Relaxed point defects in N2MgLi4 (P63mc)

Each is one defect in a periodic cell, named by the atoms that it adds and removes. Nearby atoms may have rearranged, and its site needn't be the most stable one. Unless it was free, the lattice is the bulk crystal's, which may come from another functional.

Mg in place of one N atom (Li72Mg19N35, charge +1, atomic moments summing to 0.8 μB), loosely relaxed in r2SCAN:
126
Lattice="10.5345 0 0 5.2673 9.1232 0 0 0 12.1052" pbc="T T T"
Mg 10.527 2.03 0.38
Mg 3.499 2.033 0.59
Mg 7.025 2.032 0.576
Mg 5.268 5.07 0.551
Mg 8.776 5.081 0.571
Mg 12.287 5.087 0.579
Mg 7.016 8.109 0.586
Mg 10.531 8.117 0.589
Mg 14.038 8.101 0.59
Li 1.876 3.175 1.94
Li 8.646 3.151 1.91
Li 5.242 8.949 1.949
Li 7.004 0.005 1.968
Li 5.258 3.098 1.957
Li 3.539 6.056 1.961
Li 6.99 6.065 1.957
Li 10.519 6.108 1.962
Li 8.783 9.117 1.979
N 5.274 5.056 2.845
Li 8.732 7.075 2.849
Li 12.324 7.078 2.785
Li 5.267 1.065 2.856
N 3.526 2.073 2.891
N 7.012 2.072 2.886
Li 3.574 4.112 2.946
Li 6.959 4.102 2.913
N 8.719 5.093 2.873
N 12.366 5.128 2.875
Li 5.255 7.004 2.92
N 7.004 8.038 2.881
N 14.037 8.008 2.876
N 10.529 8.12 2.853
Mg 10.513 2.05 3.121
Li 8.482 0.775 3.209
Li 10.56 4.452 3.192
Li 2.055 0.805 3.252
Li 5.277 3.04 4.076
Li 7.033 6.097 4.061
Li 13.98 6.136 4.05
Li 1.988 3.22 4.196
Li 8.515 3.22 4.188
Li 10.575 6.504 4.161
Li 5.249 8.811 4.193
Li 9.142 8.91 4.178
Li 11.956 8.87 4.167
Li 5.245 5.088 5.143
Li 6.983 1.924 5.173
Li 3.552 1.953 5.189
Li 8.837 5.185 5.169
Li 12.252 5.174 5.194
Li 7.114 8.099 5.202
Li 13.952 8.097 5.22
Li 10.54 2.015 5.52
Li 10.533 8.113 5.761
N 5.27 3.042 6.028
N 3.51 6.079 6.033
N 7.027 6.076 6.027
N 1.779 3.028 6.11
N 8.774 3.031 6.093
N 10.54 6.125 6.093
N 5.278 9.102 6.115
N 8.818 9.097 6.1
N 12.259 9.094 6.097
Mg 1.791 0.987 6.743
Mg 8.755 0.988 6.729
Mg 3.514 4.048 6.676
Mg 7.029 4.048 6.653
Mg 10.541 4.081 6.703
Mg 5.273 7.091 6.682
Mg 5.271 1.102 6.802
Mg 8.707 7.049 6.808
Mg 12.362 7.051 6.816
Li 3.503 0.005 8.105
Li 7.048 0.006 8.102
Li 1.793 3.064 8.072
Li 8.745 3.071 8.062
Li 5.278 3.181 8.079
Li 3.63 6.01 8.083
Li 6.915 5.995 8.08
Li 10.532 6.042 8.098
Li 5.264 9.065 8.077
Li 10.54 2.019 8.91
N 7.012 4.059 8.941
N 10.537 4.055 8.945
Li 10.54 8.101 8.935
N 1.766 1.005 8.965
N 5.271 1.003 8.991
N 8.777 1.005 8.956
Li 3.521 2.033 9.04
Li 7.025 2.033 9.042
N 3.531 4.061 8.95
N 5.272 7.069 8.951
N 8.789 7.095 8.991
N 12.285 7.095 8.994
Li 7.025 8.094 9.042
Li 8.773 5.059 9.064
Li 12.302 5.061 9.054
Li 14.054 8.094 9.063
Li 5.273 5.06 9.197
Li 10.545 0.065 10.105
Li 5.263 2.973 10.132
Li 8.841 2.991 10.097
Li 12.236 3.001 10.105
Li 7.065 6.124 10.129
Li 14.002 6.098 10.13
Li 10.535 6.188 10.131
Li 8.866 9.081 10.136
Li 12.192 9.087 10.134
Li 8.703 0.948 11.132
Li 1.842 0.96 11.132
Li 7.055 4.039 11.14
Li 10.537 4.146 11.129
Li 5.261 1.027 11.235
Li 3.485 4.034 11.159
Li 5.264 7.124 11.156
Li 8.771 7.098 11.215
Li 12.297 7.099 11.208
N 1.778 3.065 12.014
N 8.746 3.067 12.002
N 14.04 6.085 12.048
N 5.262 9.089 12.011
N 3.513 0.001 12.078
N 7.012 0 12.072
N 5.264 3.033 12.059
N 7.026 6.089 12.051
N 10.53 6.103 12.066

Mg in place of one N atom (Li72Mg19N35, charge +3), relaxed in r2SCAN:
126
Lattice="10.5345 0 0 5.2673 9.1232 0 0 0 12.1052" pbc="T T T"
Mg 10.53 2.037 0.449
Mg 8.785 5.059 0.549
Mg 3.51 2.026 0.566
Mg 7.024 2.024 0.563
Mg 5.268 5.067 0.623
Mg 12.281 5.058 0.555
Mg 7.014 8.104 0.569
Mg 14.053 8.108 0.563
Mg 10.535 8.105 0.653
Li 5.272 3.027 1.946
Li 7.074 6.075 1.943
Li 13.99 6.086 1.943
Li 3.45 0.017 1.971
Li 7.083 0.017 1.97
Li 1.808 3.065 1.965
Li 8.711 3.074 1.961
Li 10.531 6.023 1.968
Li 5.266 9.096 1.973
Li 5.261 7.033 2.7
Li 5.265 1.048 2.82
Li 3.568 4.096 2.789
Li 6.956 4.095 2.819
N 5.265 5.072 2.829
N 3.513 2.063 2.872
N 7.02 2.062 2.868
N 8.751 5.046 2.858
N 12.314 5.049 2.855
Li 8.742 7.079 2.869
Li 12.323 7.076 2.865
N 6.988 8.085 2.862
N 10.533 8.108 2.867
N 14.075 8.087 2.858
Li 1.871 0.941 3.136
Li 8.664 0.941 3.128
Li 10.535 4.179 3.109
Li 5.251 3.107 4.025
Li 3.648 6.054 4.017
Li 6.882 6.071 4.018
Li 2.092 3.245 4.1
Li 8.454 3.234 4.096
Li 10.536 6.372 4.068
Li 5.263 8.675 4.102
Li 9.067 8.99 4.076
Li 12.006 8.987 4.074
Li 8.795 5.239 5.045
Li 3.596 1.917 5.083
Li 6.925 1.922 5.073
Mg 10.537 2.009 5.109
Li 12.269 5.243 5.053
Li 7.19 8.083 5.075
Li 13.872 8.07 5.071
Li 5.267 5.047 5.22
Li 10.533 8.099 5.512
N 10.537 0.098 6.03
N 5.268 3.044 5.986
N 8.872 2.972 6.021
N 12.201 2.973 6.024
N 3.519 6.07 5.98
N 7.016 6.07 5.98
N 10.537 6.145 6.021
N 8.838 9.08 6.031
N 12.232 9.078 6.028
Mg 3.471 4.026 6.612
Mg 7.068 4.026 6.606
Mg 5.268 7.134 6.607
Mg 1.904 0.919 6.708
Mg 8.632 0.918 6.7
Mg 5.27 1.083 6.728
Mg 10.535 4.218 6.673
Mg 8.717 7.044 6.736
Mg 12.355 7.047 6.739
Li 10.533 2.022 7.759
Li 5.275 3.227 8.027
Li 3.669 5.982 8.032
Li 6.865 5.98 8.031
Li 1.788 3.071 8.076
Li 8.742 3.063 8.073
Li 10.539 6.224 8.064
Li 8.936 9.019 8.067
Li 12.141 9.026 8.067
Li 5.266 9.061 8.082
N 1.709 1.037 8.892
N 8.829 1.036 8.889
Li 3.536 1.994 8.899
Li 7.008 1.995 8.92
N 3.506 4.037 8.895
N 7.036 4.04 8.891
N 10.535 3.988 8.873
Li 8.795 5.076 8.934
Li 12.283 5.075 8.949
N 5.269 7.098 8.902
Li 7.055 8.093 8.935
Li 14.023 8.094 8.936
N 5.269 0.98 8.95
N 8.8 7.093 8.95
N 12.275 7.094 8.951
Li 5.272 5.056 9.242
Li 10.539 8.095 9.211
Li 10.542 2.017 9.694
Li 3.464 0.041 10.115
Li 7.069 0.028 10.116
Li 5.256 2.855 10.099
Li 1.951 3.091 10.106
Li 8.607 3.109 10.1
Li 10.528 6.043 10.115
Li 7.178 6.154 10.1
Li 13.901 6.159 10.1
Li 5.273 8.926 10.114
Li 10.543 4.077 11.136
Li 5.27 0.933 11.222
Li 1.777 0.986 11.193
Li 8.759 0.989 11.177
Li 3.604 4.103 11.182
Li 6.934 4.093 11.175
Li 5.272 6.973 11.166
Li 8.835 7.134 11.22
Li 12.238 7.124 11.221
N 10.534 0.022 12.038
N 5.266 3.046 12.047
N 8.79 3.028 12.025
N 12.275 3.028 12.03
N 3.517 6.075 12.045
N 7.015 6.075 12.044
N 10.533 6.084 12.053
N 8.778 9.12 12.061
N 12.288 9.119 12.059

Mg in place of one N atom (Li72Mg19N35, charge +5), loosely relaxed in r2SCAN:
126
Lattice="10.5345 0 0 5.2673 9.1232 0 0 0 12.1052" pbc="T T T"
Mg 10.53 2.029 0.256
Mg 3.495 2.016 0.533
Mg 7.038 2.017 0.53
Mg 8.797 5.061 0.525
Mg 12.268 5.062 0.54
Mg 7.028 8.128 0.539
Mg 14.04 8.133 0.534
Mg 5.269 5.067 0.581
Mg 10.533 8.112 0.624
Li 5.273 3.013 1.911
Li 1.837 3.079 1.934
Li 8.689 3.094 1.926
Li 7.051 6.091 1.912
Li 14.027 6.098 1.913
Li 5.269 9.031 1.933
Li 3.472 0.03 1.957
Li 7.056 0.036 1.956
Li 10.522 6.041 1.955
Li 3.582 4.1 2.673
Li 6.942 4.102 2.696
Li 5.266 7.015 2.678
Li 5.26 1.083 2.83
N 7.05 2.088 2.85
N 5.263 5.073 2.796
Li 8.72 7.077 2.828
Li 12.334 7.076 2.809
N 10.533 8.112 2.834
N 3.481 2.091 2.852
N 8.743 5.018 2.85
N 12.323 5.02 2.853
N 6.955 8.104 2.852
N 14.106 8.106 2.853
Li 2.02 0.863 3.296
Li 8.512 0.868 3.282
Li 10.531 4.365 3.277
Li 5.255 3.241 4.023
Li 3.679 5.98 4.02
Li 6.846 5.989 4.022
Li 2.234 3.329 4.111
Li 8.304 3.32 4.109
Li 10.541 6.54 4.122
Li 5.261 8.568 4.112
Li 9.179 8.897 4.127
Li 11.897 8.893 4.122
Li 3.668 1.905 5.075
Li 6.854 1.904 5.064
Li 8.803 5.287 5.066
Li 12.263 5.288 5.077
Li 7.212 8.035 5.076
Li 13.846 8.025 5.073
Mg 10.537 2.029 5.207
Li 5.263 5.074 5.337
Li 10.532 8.112 5.726
N 10.537 0.119 5.971
N 8.884 2.977 5.966
N 12.191 2.98 5.972
N 5.268 3.056 5.984
N 3.523 6.074 5.985
N 7.011 6.073 5.983
N 10.537 6.158 6.037
N 8.844 9.084 6.039
N 12.226 9.082 6.037
Mg 3.465 4.024 6.626
Mg 7.075 4.024 6.617
Mg 5.267 7.152 6.627
Mg 1.91 0.925 6.679
Mg 8.626 0.923 6.671
Mg 10.535 4.233 6.671
Mg 5.27 1.114 6.785
Mg 8.695 7.044 6.787
Mg 12.375 7.047 6.792
Li 10.534 2.029 7.79
Li 5.277 3.252 8.037
Li 3.693 5.972 8.039
Li 6.841 5.97 8.036
Li 1.789 3.069 8.071
Li 8.739 3.061 8.066
Li 10.538 6.133 8.079
Li 5.266 9.083 8.072
Li 8.834 9.088 8.076
Li 12.242 9.099 8.078
N 1.698 1.048 8.843
N 8.841 1.047 8.838
N 10.534 3.981 8.839
Li 3.529 1.996 8.947
N 3.5 4.04 8.895
N 7.043 4.044 8.889
N 5.269 7.112 8.895
Li 10.538 8.104 8.939
N 5.268 0.98 8.96
Li 7.013 1.998 8.974
Li 8.797 5.089 8.961
Li 12.282 5.086 8.975
N 8.807 7.109 8.96
N 12.267 7.108 8.963
Li 7.055 8.104 8.958
Li 14.021 8.104 8.958
Li 5.272 5.061 9.269
Li 10.54 2.016 9.667
Li 5.251 2.86 10.091
Li 1.927 3.111 10.093
Li 8.635 3.134 10.084
Li 7.177 6.17 10.091
Li 10.533 6.241 10.122
Li 13.902 6.175 10.094
Li 5.269 8.926 10.095
Li 12.156 9.033 10.122
Li 8.908 9.053 10.119
Li 1.859 0.942 11.072
Li 8.673 0.95 11.057
Li 10.547 4.174 11.059
Li 5.271 0.974 11.242
Li 3.595 4.105 11.162
Li 6.943 4.095 11.15
Li 5.273 6.992 11.168
Li 8.809 7.115 11.241
Li 12.265 7.103 11.247
N 10.535 0.016 12.021
N 5.266 3.041 12.036
N 8.792 3.033 12.012
N 12.274 3.035 12.021
N 7.023 6.083 12.036
N 10.534 6.093 12.05
N 14.044 6.084 12.04
N 12.281 9.121 12.05
N 8.784 9.121 12.051

Mg in place of one N atom (Li72Mg19N35, charge -1, atomic moments summing to 0.9 μB), loosely relaxed in r2SCAN:
126
Lattice="10.5345 0 0 5.2673 9.1232 0 0 0 12.1052" pbc="T T T"
Mg 10.532 2.03 0.435
Mg 10.522 8.107 0.447
Mg 3.529 2.056 0.614
Mg 5.253 5.073 0.552
Mg 8.798 5.104 0.625
Mg 12.306 5.069 0.603
Mg 7.037 8.114 0.621
Mg 14.056 8.102 0.615
Mg 7.051 1.999 0.672
Li 1.865 3.118 1.948
Li 3.614 0.035 1.951
Li 5.309 3.096 1.998
Li 8.676 3.179 1.983
Li 6.966 6.038 1.981
Li 14.024 6.094 1.98
Li 10.644 6.191 1.967
Li 12.199 8.905 1.971
Li 5.293 8.993 1.956
Li 8.752 7.127 2.696
N 3.618 2.055 2.843
N 12.372 5.113 2.839
N 7.045 8.029 2.848
Li 8.518 0.841 2.931
Li 5.285 1.042 2.878
N 6.951 2.069 2.929
Li 3.562 4.076 2.927
N 5.264 5.074 2.869
N 8.727 5.192 2.857
N 14.015 8.007 2.856
N 10.526 8.114 2.912
Li 2.037 0.859 3.05
Li 5.269 7.052 2.954
Li 6.993 4.116 3.058
Li 10.534 4.396 3.074
Li 12.303 7.055 3.122
Mg 10.546 2.037 3.158
Li 6.867 0.058 4.143
Li 5.242 2.943 4.084
Li 3.56 6.046 4.065
Li 7.178 6.236 4.065
Li 10.248 6.34 4.124
Li 8.962 8.931 4.124
Li 8.564 2.908 4.278
Li 1.941 3.124 4.25
Li 5.216 8.952 4.259
Li 5.357 5.067 5.074
Li 12.2 5.158 5.123
Li 3.514 1.926 5.223
Li 8.762 4.981 5.207
Li 13.957 8.095 5.196
Li 7.036 8.185 5.247
Li 6.948 2.008 5.341
Li 10.581 8.119 5.413
Li 10.565 1.99 5.523
N 7.03 6.067 6.044
N 14.025 6.091 6.036
N 5.264 3.007 6.07
N 10.527 6.098 6.065
N 8.803 9.085 6.091
N 12.253 9.099 6.109
N 1.798 3.046 6.191
N 8.715 3.048 6.203
N 5.281 9.06 6.206
Mg 8.775 0.983 6.733
Mg 3.533 4.077 6.662
Mg 10.541 4.054 6.706
Mg 5.259 7.045 6.696
Mg 8.768 7.06 6.718
Mg 1.777 1.003 6.769
Mg 5.243 0.999 6.791
Mg 6.983 4.069 6.758
Mg 12.293 7.066 6.76
Li 7.129 0.028 8.125
Li 5.221 2.951 8.115
Li 1.89 3.136 8.124
Li 8.675 3.109 8.133
Li 10.509 5.949 8.11
Li 13.977 6.108 8.105
Li 7.091 6.152 8.118
Li 5.277 8.943 8.138
Li 8.663 9.106 8.131
Li 10.538 2.012 8.606
Li 5.267 5.049 8.686
Li 10.54 8.09 8.684
N 1.735 1.008 8.99
N 5.264 0.963 8.983
N 8.8 1.012 8.991
N 10.531 4.02 8.972
N 3.572 4.081 8.954
N 6.96 4.078 8.969
N 5.27 7.001 8.954
N 8.812 7.104 8.96
N 12.261 7.104 8.966
Li 3.504 2.018 9.206
Li 7.022 2.031 9.177
Li 8.756 5.05 9.218
Li 12.304 5.057 9.212
Li 14.068 8.083 9.22
Li 7.006 8.082 9.258
Li 10.537 0.364 10.126
Li 9.056 2.867 10.137
Li 11.981 2.858 10.114
Li 5.29 3.355 10.144
Li 3.808 5.915 10.129
Li 6.712 5.863 10.145
Li 10.543 6.366 10.126
Li 9.055 8.997 10.142
Li 12.035 8.978 10.138
Li 3.381 3.976 11.119
Li 8.618 6.997 11.12
Li 1.904 0.937 11.171
Li 8.638 0.913 11.157
Li 5.3 1.192 11.178
Li 7.144 3.957 11.213
Li 10.537 4.21 11.165
Li 12.444 7.005 11.154
Li 5.281 7.236 11.16
N 1.805 3.075 11.975
N 8.741 3.085 12.012
N 3.516 6.084 12.035
N 7.022 6.089 12.049
N 10.548 6.095 12.046
N 5.271 9.07 11.985
N 3.525 0.011 12.058
N 5.298 3.04 12.064
N 12.285 9.111 12.067

Mg in place of one N atom (Li72Mg19N35, charge -3), loosely relaxed in r2SCAN:
126
Lattice="10.5345 0 0 5.2673 9.1232 0 0 0 12.1052" pbc="T T T"
N 6.934 0.068 0.047
N 5.237 3.023 0.044
N 8.661 3.114 0.038
N 8.968 9.107 0.004
N 7.101 5.943 0.113
N 3.54 5.988 0.056
Mg 10.611 2.399 0.374
Mg 13.843 7.991 0.463
Mg 3.412 2.008 0.564
Mg 8.835 5.028 0.664
Mg 12.314 5.165 0.689
Mg 10.616 8.093 0.7
Mg 6.976 2.069 0.784
Mg 5.295 5.019 0.785
Mg 7.293 8.01 0.822
Li 1.867 3.141 2.021
Li 10.505 6.079 2.05
Li 3.718 0.078 2.083
Li 7.123 0.072 2.101
Li 9.814 0.496 2.065
Li 5.097 2.935 2.071
Li 8.86 2.874 2.071
Li 3.547 6.021 2.08
Li 7.157 6.043 2.142
Li 1.498 0.877 2.491
Li 5.294 7.457 2.462
N 3.439 2.004 2.921
Li 7.085 4.074 2.869
N 8.873 5.057 2.927
N 12.288 5.09 2.868
N 10.614 8.082 2.934
N 6.965 2.086 2.992
Li 10.589 4.038 3.036
N 5.266 5.068 2.983
Li 12.342 7.059 2.978
N 7.152 8.012 3.107
N 13.976 8.167 3.123
Li 5.281 1.016 3.202
N 10.425 2.074 3.175
Li 3.48 4.074 3.176
Li 8.843 7.106 3.182
Li 8.622 1.096 3.597
Li 3.137 0.165 4.079
Li 1.648 2.652 4.061
Li 5.507 3.227 4.104
Li 8.846 3.236 4.134
Li 10.649 6.029 4.103
Li 6.64 6.227 4.11
Li 3.822 6.31 4.101
Li 12.197 8.848 4.144
Li 5.417 9.049 4.065
Li 12.474 4.963 5.001
Li 3.614 2.15 5.072
Li 8.652 5.252 5.053
Li 10.335 8.112 5.106
Li 6.987 2.005 5.206
Li 10.457 1.981 5.201
Li 7.087 8.038 5.242
Li 14.071 8.177 5.18
Li 5.215 5.011 5.364
N 10.532 0.001 6.025
N 12.287 3.056 5.978
N 3.507 6.041 6.037
N 10.481 6.101 6.023
N 8.763 9.085 6.024
N 12.263 9.12 6.042
N 5.273 3.039 6.061
N 8.772 3.019 6.06
N 7.001 6.073 6.08
Mg 10.52 4.082 6.547
Mg 1.804 1.051 6.613
Mg 12.259 7.061 6.59
Mg 5.199 0.993 6.701
Mg 8.761 1.001 6.686
Mg 5.242 7.106 6.694
Mg 3.459 3.98 6.771
Mg 7.085 4.05 6.754
Mg 8.772 7.064 6.755
Li 0.143 0.123 8.02
Li 10.683 5.989 8.045
Li 6.953 0.151 8.052
Li 8.98 2.873 8.113
Li 12.052 2.966 8.068
Li 5.345 3.06 8.099
Li 3.534 5.934 8.091
Li 6.889 6.194 8.132
Li 8.565 9.028 8.092
Li 13.899 8.018 8.408
N 1.846 1.083 8.746
Li 8.775 5.052 8.692
N 8.703 0.923 8.78
Li 3.536 1.986 8.795
N 5.135 7.037 8.792
Li 10.587 8.082 8.828
N 5.288 1.013 8.909
N 3.547 3.985 8.938
N 10.52 4.1 8.924
N 12.254 7.04 8.875
N 7.062 4.089 8.983
N 8.788 7.078 8.963
Li 7.075 2.062 9.121
Li 5.266 5.05 9.132
Li 12.357 5.032 9.13
Li 6.841 8.148 9.387
Li 10.557 1.786 9.484
Li 15.06 8.7 9.821
Li 1.992 2.964 10.123
Li 10.25 6.121 10.057
Li 9.194 9.07 10.124
Li 5.08 2.922 10.191
Li 8.826 3.383 10.208
Li 7.334 5.883 10.215
Li 14.15 6.473 10.21
Li 12.496 9.015 10.153
Li 2.065 0.831 10.825
Li 10.82 4.267 11.009
Li 12.088 6.977 11.013
Li 8.588 1.238 11.3
Li 6.939 3.984 11.344
Li 3.53 4.203 11.285
Li 5.509 6.817 11.322
Li 8.767 7.191 11.27
Li 5.37 1.003 11.404
Mg 0.16 0.025 11.866
N 12.404 3.289 12.041
N 10.551 6.099 12.054

Mg in place of one N atom (Li72Mg19N35, charge +2, atomic moments summing to 0.4 μB), relaxed in r2SCAN:
126
Lattice="10.5345 0 0 5.2673 9.1232 0 0 0 12.1052" pbc="T T T"
Mg 10.532 2.036 0.485
Mg 8.784 5.056 0.541
Mg 12.281 5.056 0.549
Mg 3.506 2.029 0.561
Mg 7.029 2.027 0.558
Mg 5.267 5.068 0.615
Mg 7.01 8.107 0.565
Mg 14.055 8.11 0.558
Mg 10.534 8.106 0.674
Li 5.27 3.033 1.946
Li 1.794 3.06 1.937
Li 8.729 3.068 1.933
Li 7.063 6.073 1.944
Li 14.002 6.082 1.943
Li 5.265 9.111 1.946
Li 3.42 0.039 1.978
Li 7.11 0.037 1.976
Li 10.53 5.99 1.973
Li 5.261 7.054 2.734
Li 5.265 1.043 2.823
Li 3.551 4.088 2.813
Li 6.971 4.087 2.836
N 5.263 5.074 2.829
N 3.511 2.064 2.869
N 7.023 2.062 2.867
N 8.754 5.045 2.857
N 12.31 5.048 2.856
Li 8.747 7.081 2.863
Li 12.319 7.078 2.858
N 6.987 8.088 2.861
N 10.533 8.108 2.879
N 14.074 8.092 2.858
Li 1.793 0.985 3.084
Li 8.735 0.981 3.078
Li 10.536 4.102 3.063
Li 5.251 3.101 4.029
Li 3.64 6.057 4.021
Li 6.89 6.075 4.023
Li 2.038 3.207 4.111
Li 8.506 3.2 4.104
Li 10.538 6.332 4.059
Li 5.266 8.748 4.116
Li 9.027 9.004 4.067
Li 12.046 9 4.064
Li 8.8 5.212 5.04
Li 12.265 5.213 5.049
Li 3.571 1.919 5.072
Li 6.949 1.924 5.064
Mg 10.541 1.998 5.136
Li 7.168 8.107 5.067
Li 13.896 8.09 5.067
Li 5.266 5.048 5.222
Li 10.533 8.1 5.473
N 5.269 3.047 5.99
N 3.522 6.069 5.984
N 7.014 6.067 5.984
N 10.536 6.147 6.023
N 8.842 9.078 6.034
N 12.23 9.078 6.031
N 10.534 0.081 6.091
N 8.862 2.977 6.066
N 12.21 2.982 6.076
Mg 3.467 4.021 6.615
Mg 7.072 4.021 6.61
Mg 5.269 7.136 6.614
Mg 1.909 0.915 6.721
Mg 8.628 0.913 6.714
Mg 5.27 1.084 6.714
Mg 10.535 4.221 6.686
Mg 8.714 7.045 6.719
Mg 12.355 7.048 6.723
Li 10.534 2.021 7.769
Li 5.275 3.233 8.029
Li 3.675 5.977 8.032
Li 6.86 5.974 8.032
Li 1.79 3.073 8.082
Li 8.741 3.064 8.077
Li 10.538 6.256 8.064
Li 8.965 9.002 8.065
Li 12.113 9.01 8.066
Li 5.266 9.058 8.09
N 1.715 1.034 8.905
N 8.825 1.034 8.904
Li 3.538 1.992 8.892
Li 7.005 1.995 8.916
N 3.512 4.039 8.895
N 7.031 4.042 8.891
N 10.534 3.992 8.888
Li 8.792 5.079 8.93
Li 12.285 5.079 8.943
N 5.271 7.091 8.906
N 8.801 7.093 8.95
Li 7.059 8.092 8.928
Li 14.021 8.092 8.928
N 5.269 0.979 8.951
N 12.275 7.095 8.95
Li 5.272 5.056 9.257
Li 10.54 8.094 9.268
Li 10.544 2.014 9.713
Li 7.099 0.046 10.117
Li 3.439 0.06 10.116
Li 5.254 2.856 10.102
Li 1.952 3.096 10.087
Li 8.61 3.112 10.082
Li 10.526 6.002 10.116
Li 7.172 6.16 10.102
Li 13.906 6.163 10.104
Li 5.272 8.921 10.095
Li 10.544 4.05 11.146
Li 5.271 0.925 11.226
Li 1.759 0.995 11.192
Li 8.78 1 11.179
Li 3.589 4.095 11.181
Li 6.948 4.085 11.17
Li 5.271 6.995 11.172
Li 8.843 7.138 11.22
Li 12.228 7.129 11.22
N 1.759 3.042 11.986
N 5.266 3.044 12.045
N 8.772 3.041 11.983
N 3.514 6.076 12.044
N 7.017 6.076 12.043
N 15.799 9.122 11.994
N 10.533 6.089 12.053
N 8.781 9.118 12.062
N 12.284 9.117 12.06

Mg in place of one N atom (Li72Mg19N35, charge +4, atomic moments summing to 0.4 μB), loosely relaxed in r2SCAN:
126
Lattice="10.5345 0 0 5.2673 9.1232 0 0 0 12.1052" pbc="T T T"
Mg 10.531 2.03 0.288
Mg 8.792 5.056 0.547
Mg 3.494 2.022 0.553
Mg 7.04 2.022 0.552
Mg 5.269 5.067 0.592
Mg 12.272 5.056 0.561
Mg 7.021 8.128 0.56
Mg 10.534 8.111 0.642
Mg 14.048 8.133 0.556
Li 5.269 3.011 1.924
Li 8.731 3.07 1.945
Li 7.052 6.094 1.925
Li 14.02 6.101 1.926
Li 3.465 0.032 1.97
Li 7.066 0.034 1.969
Li 1.795 3.058 1.951
Li 10.525 6.031 1.969
Li 5.269 9.082 1.952
Li 3.571 4.096 2.687
Li 6.953 4.097 2.707
Li 5.264 7.028 2.688
Li 5.264 1.075 2.834
N 5.264 5.072 2.801
Li 8.724 7.073 2.831
Li 12.338 7.071 2.817
N 10.533 8.111 2.85
N 3.494 2.081 2.856
N 7.039 2.08 2.851
N 8.743 5.031 2.851
N 12.322 5.033 2.853
N 6.971 8.1 2.854
N 14.093 8.102 2.853
Li 1.955 0.899 3.237
Li 8.577 0.901 3.226
Li 10.533 4.29 3.223
Li 5.256 3.224 4.016
Li 3.665 5.991 4.014
Li 6.861 6.001 4.015
Li 2.199 3.307 4.103
Li 8.341 3.298 4.1
Li 10.543 6.497 4.107
Li 5.262 8.606 4.105
Li 9.139 8.915 4.11
Li 11.936 8.91 4.107
Li 3.659 1.904 5.06
Li 6.863 1.904 5.051
Mg 10.535 2.029 5.144
Li 8.806 5.277 5.052
Li 12.261 5.276 5.064
Li 7.207 8.044 5.063
Li 13.853 8.033 5.061
Li 5.264 5.074 5.311
Li 10.532 8.113 5.674
N 10.537 0.12 5.982
N 8.882 2.98 5.977
N 12.189 2.98 5.981
N 5.268 3.055 5.983
N 3.522 6.075 5.985
N 7.011 6.075 5.983
N 10.537 6.157 6.038
N 8.843 9.084 6.039
N 12.228 9.083 6.037
Mg 3.46 4.021 6.614
Mg 7.079 4.022 6.606
Mg 5.268 7.157 6.616
Mg 1.902 0.93 6.667
Mg 8.634 0.928 6.66
Mg 10.533 4.223 6.659
Mg 5.27 1.107 6.776
Mg 8.7 7.047 6.778
Mg 12.369 7.051 6.782
Li 10.533 2.028 7.755
Li 5.277 3.258 8.033
Li 3.696 5.969 8.035
Li 6.837 5.968 8.033
Li 1.789 3.07 8.064
Li 8.737 3.061 8.06
Li 10.539 6.126 8.076
Li 5.267 9.081 8.066
Li 8.826 9.092 8.074
Li 12.248 9.103 8.076
N 1.7 1.047 8.844
N 8.838 1.046 8.841
N 10.534 3.985 8.842
Li 3.528 1.998 8.946
N 3.501 4.041 8.896
N 7.04 4.045 8.892
N 5.268 7.11 8.898
Li 10.538 8.104 8.93
N 5.268 0.98 8.96
Li 7.012 2 8.975
Li 8.795 5.089 8.96
Li 12.283 5.086 8.975
N 8.806 7.11 8.96
N 12.267 7.109 8.962
Li 7.053 8.104 8.959
Li 14.022 8.104 8.955
Li 5.272 5.062 9.28
Li 10.541 2.017 9.654
Li 5.249 2.862 10.095
Li 1.924 3.111 10.093
Li 8.638 3.134 10.085
Li 7.175 6.169 10.095
Li 10.533 6.24 10.129
Li 13.904 6.178 10.098
Li 5.267 8.932 10.096
Li 12.158 9.034 10.128
Li 8.908 9.053 10.126
Li 1.852 0.947 11.089
Li 8.679 0.955 11.074
Li 10.547 4.168 11.074
Li 3.587 4.103 11.174
Li 6.948 4.09 11.161
Li 5.273 7 11.178
Li 5.272 0.978 11.26
Li 8.805 7.112 11.26
Li 12.269 7.101 11.267
N 10.535 0.015 12.02
N 5.265 3.041 12.04
N 8.789 3.034 12.012
N 12.276 3.035 12.018
N 7.022 6.085 12.041
N 14.044 6.085 12.044
N 10.534 6.09 12.059
N 8.783 9.121 12.059
N 12.283 9.121 12.058
